Relaxed surfaces of BPt3 (P6322)

Miller indices refer to the conventional cell with roughly a = 5.2 Å, c = 4.7 Å. A slab's termination, or an adsorbate's site, needn't be the most stable one. Unless it was free, the lattice is the bulk crystal's, which may come from another functional.

A (0001) slab (12 B and 36 Pt atoms), relaxed in r2SCAN with the first 16 atoms held:
48
Lattice="5.0784 0 0 0 8.7961 0 0 0 27.6637" pbc="T T F"
B 0 2.932 11.999
B 2.539 7.33 11.999
Pt 3.465 0 13.221
Pt 0.807 1.397 13.221
Pt 3.346 3.001 13.221
Pt 0.926 4.398 13.221
Pt 3.346 5.795 13.221
Pt 0.807 7.399 13.221
B 2.539 1.466 14.443
B 0 5.864 14.443
Pt 1.613 0 15.665
Pt 4.272 1.397 15.665
Pt 1.732 3.001 15.665
Pt 4.153 4.398 15.665
Pt 1.732 5.795 15.665
Pt 4.272 7.399 15.665
Pt 4.065 5.501 7.795
B 2.643 6.906 7.801
B 0.145 3.404 7.907
Pt 1.532 4.853 8.068
Pt 3.293 2.903 8.273
Pt 0.832 7.545 8.338
Pt 3.412 8.725 8.369
Pt 0.667 1.513 8.451
B 2.467 1.407 9.532
B 0.126 5.851 9.489
Pt 4.199 4.395 10.714
Pt 4.181 1.368 10.824
Pt 1.745 2.997 10.798
Pt 1.782 5.765 10.792
Pt 4.286 7.318 10.768
Pt 1.561 8.794 10.827
B 0.001 2.93 16.925
B 2.54 7.329 16.922
Pt 3.452 0.039 18.084
Pt 0.845 1.383 18.085
Pt 3.319 2.97 18.083
Pt 0.916 4.435 18.086
Pt 3.387 5.784 18.084
Pt 0.778 7.365 18.082
B 2.539 1.464 19.457
B 5.077 5.862 19.458
Pt 4.333 1.472 20.474
Pt 1.64 3.018 20.472
Pt 4.183 4.309 20.476
Pt 1.793 5.871 20.474
Pt 4.184 7.419 20.474
Pt 1.647 8.705 20.476

A (0001) slab (12 B and 36 Pt atoms), relaxed in r2SCAN:
48
Lattice="5.0784 0 0 0 8.7961 0 0 0 28.8859" pbc="T T F"
B 2.451 7.603 7.771
Pt 3.593 0.385 7.933
Pt 0.998 1.524 8.314
Pt 0.536 7.48 8.288
Pt 3.587 3.047 8.5
Pt 3.133 5.876 8.494
Pt 1.015 4.214 8.584
B 5.037 5.773 9.413
B 2.676 1.425 9.513
Pt 4.413 1.298 10.715
Pt 1.697 8.693 10.662
Pt 4.267 7.316 10.791
Pt 1.863 2.864 10.902
Pt 4.129 4.463 10.891
Pt 1.596 5.719 10.883
B 0.004 2.885 11.933
B 2.514 7.282 11.983
Pt 3.436 0.031 13.134
Pt 0.846 1.37 13.207
Pt 0.737 7.376 13.18
Pt 3.42 2.997 13.278
Pt 0.904 4.29 13.305
Pt 3.258 5.788 13.287
B 5.063 5.845 14.416
B 2.554 1.447 14.47
Pt 4.36 1.39 15.599
Pt 4.197 7.395 15.608
Pt 1.635 8.688 15.581
Pt 1.802 2.978 15.706
Pt 1.693 5.768 15.679
Pt 4.181 4.429 15.752
B 0.025 2.884 16.902
B 2.535 7.283 16.953
Pt 3.489 0.065 17.995
Pt 0.943 1.321 18.002
Pt 0.676 7.262 17.984
Pt 3.351 2.918 18.095
Pt 0.843 4.295 18.224
Pt 3.205 5.696 18.171
B 4.941 5.823 19.373
B 2.58 1.375 19.473
Pt 1.524 8.612 20.302
Pt 4.485 1.478 20.392
Pt 4.03 7.445 20.386
Pt 2.003 3.082 20.598
Pt 1.541 5.922 20.572
Pt 4.024 4.783 20.953
B 0.088 3.205 21.115

A (10-11) slab (16 B and 48 Pt atoms), relaxed in r2SCAN:
64
Lattice="5.0784 0 0 0 13.1517 0 0 0 27.2985" pbc="T T F"
Pt 1.469 0.115 7.321
Pt 4.149 12.145 7.831
Pt 0.97 2.644 7.951
Pt 3.34 9.377 7.956
B 2.646 3.619 8.404
B 5.034 10.332 8.366
Pt 1.785 5.544 8.46
Pt 3.564 1.744 8.728
Pt 0.822 8.368 8.728
B 5.033 6.468 8.862
B 2.611 13.025 8.957
Pt 4.357 4.491 9.173
Pt 1.659 11.094 9.236
Pt 3.299 7.325 9.665
Pt 0.725 0.688 9.912
Pt 4.222 10.235 10.419
Pt 1.773 3.585 10.457
Pt 0.677 6.466 10.934
Pt 3.271 12.892 10.972
Pt 1.793 9.261 11.349
Pt 4.375 2.735 11.426
B 2.502 7.278 11.668
B 4.989 0.756 11.818
Pt 3.463 5.46 12.098
Pt 0.882 12 12.07
B 0.041 10.064 12.284
B 2.613 3.527 12.355
Pt 1.744 1.61 12.586
Pt 4.185 8.192 12.611
Pt 0.885 4.606 13.024
Pt 3.345 11.057 13.067
Pt 1.547 7.352 13.597
Pt 4.086 0.609 13.702
Pt 0.805 10.056 14.231
Pt 3.424 3.356 14.274
Pt 4.284 6.351 14.712
Pt 1.645 12.922 14.688
B 0.074 4.434 14.944
B 2.581 11.049 15.015
Pt 0.924 2.501 15.2
Pt 3.421 9.114 15.228
B 2.45 7.205 15.48
B 5.041 0.683 15.63
Pt 1.836 5.227 15.872
Pt 4.333 11.853 15.95
Pt 0.732 8.221 16.326
Pt 3.216 1.495 16.364
Pt 4.313 4.377 16.842
Pt 1.683 10.878 16.879
Pt 3.264 7.273 17.387
Pt 0.76 0.636 17.633
Pt 1.818 3.47 18.125
Pt 4.199 10.019 18.063
B 0.072 8.088 18.341
B 2.494 1.493 18.437
Pt 1.025 6.217 18.57
Pt 3.361 12.745 18.571
Pt 4.324 2.418 18.839
B 0.107 4.342 18.895
B 2.495 10.781 18.933
Pt 3.509 5.318 19.348
Pt 0.801 11.736 19.342
Pt 1.61 8.968 19.468
Pt 4.008 7.847 19.977

A (0001) slab (24 B and 72 Pt atoms), relaxed in r2SCAN:
96
Lattice="10.1569 0 0 -5.0784 8.7961 0 0 0 28.8859" pbc="T T F"
B 0.738 3.034 7.817
B 2.355 6.838 7.837
Pt 0.974 5.079 7.886
Pt 3.779 5.448 7.894
Pt 2.789 2.919 8.124
Pt -4.108 7.161 8.244
Pt 3.212 0.014 8.27
Pt 0.615 1.067 8.282
Pt -1.625 6.087 8.29
Pt 6.382 4.37 8.427
Pt 0.645 7.785 8.384
Pt 3.358 8.556 8.43
Pt -1.255 3.197 8.462
Pt 5.594 1.71 8.578
B 7.602 1.599 9.091
B 2.41 1.409 9.533
B 5.144 5.755 9.457
B 0.048 5.995 9.523
Pt 4.137 4.2 10.488
Pt 9.262 1.389 10.719
Pt 1.805 5.744 10.711
Pt 4.272 7.266 10.698
Pt 6.74 0.128 10.796
Pt 4.125 1.337 10.805
Pt 1.65 2.968 10.768
Pt 6.931 2.965 10.763
Pt -0.874 4.555 10.808
Pt -3.556 8.74 10.781
Pt 6.778 5.77 10.854
Pt -0.693 7.405 10.916
B -0.079 2.944 11.943
B 5.095 2.938 11.859
B 2.516 7.341 11.888
B -2.535 7.337 11.967
Pt 8.531 0.028 13.145
Pt 3.349 3.035 13.123
Pt 3.363 5.825 13.146
Pt 0.794 1.418 13.151
Pt 5.831 1.455 13.211
Pt 8.391 3.02 13.194
Pt 0.906 4.44 13.182
Pt 5.959 4.377 13.183
Pt 5.862 7.398 13.205
Pt 0.87 7.464 13.24
Pt -1.778 5.829 13.269
Pt -1.626 8.77 13.254
B 2.534 1.503 14.38
B 7.576 1.452 14.407
B 0.011 5.914 14.405
B 5.072 5.873 14.422
Pt 1.689 3.049 15.529
Pt -0.8 1.428 15.553
Pt 4.253 1.443 15.618
Pt 6.802 3.013 15.649
Pt -0.917 4.431 15.609
Pt 4.122 4.413 15.614
Pt 1.75 5.87 15.639
Pt 4.221 7.419 15.618
Pt -3.469 8.768 15.583
Pt 6.677 0.006 15.677
Pt 6.79 5.794 15.67
Pt -0.817 7.403 15.676
B 0.003 2.93 16.834
B 5.056 3.018 16.881
B -2.573 7.367 16.915
B 2.561 7.34 16.955
Pt 0.852 1.319 17.907
Pt 8.517 0.181 18.01
Pt 5.877 1.497 18.048
Pt 3.248 2.891 18.004
Pt -1.716 3.133 18.031
Pt 0.939 4.447 17.958
Pt 5.796 7.318 18.024
Pt 5.982 4.497 18.093
Pt 3.447 5.724 18.056
Pt -1.616 5.889 18.109
Pt -1.54 8.787 18.091
Pt 0.957 7.523 18.295
B 2.453 1.373 19.294
B 7.605 1.637 19.278
B 0.132 5.878 19.349
B 4.957 5.854 19.725
Pt 3.851 7.535 20.239
Pt 4.23 3.92 20.346
Pt 1.95 5.511 20.379
Pt -3.19 6.038 20.381
Pt -3.877 8.771 20.446
Pt -0.939 1.645 20.538
Pt 1.54 2.792 20.511
Pt 7.008 3.362 20.531
Pt -0.634 4.409 20.578
Pt 6.487 0.552 20.688
Pt 3.713 1.042 20.928
Pt -0.282 7.229 20.903
B 5.363 2.274 20.993
B -2.199 7.763 20.978
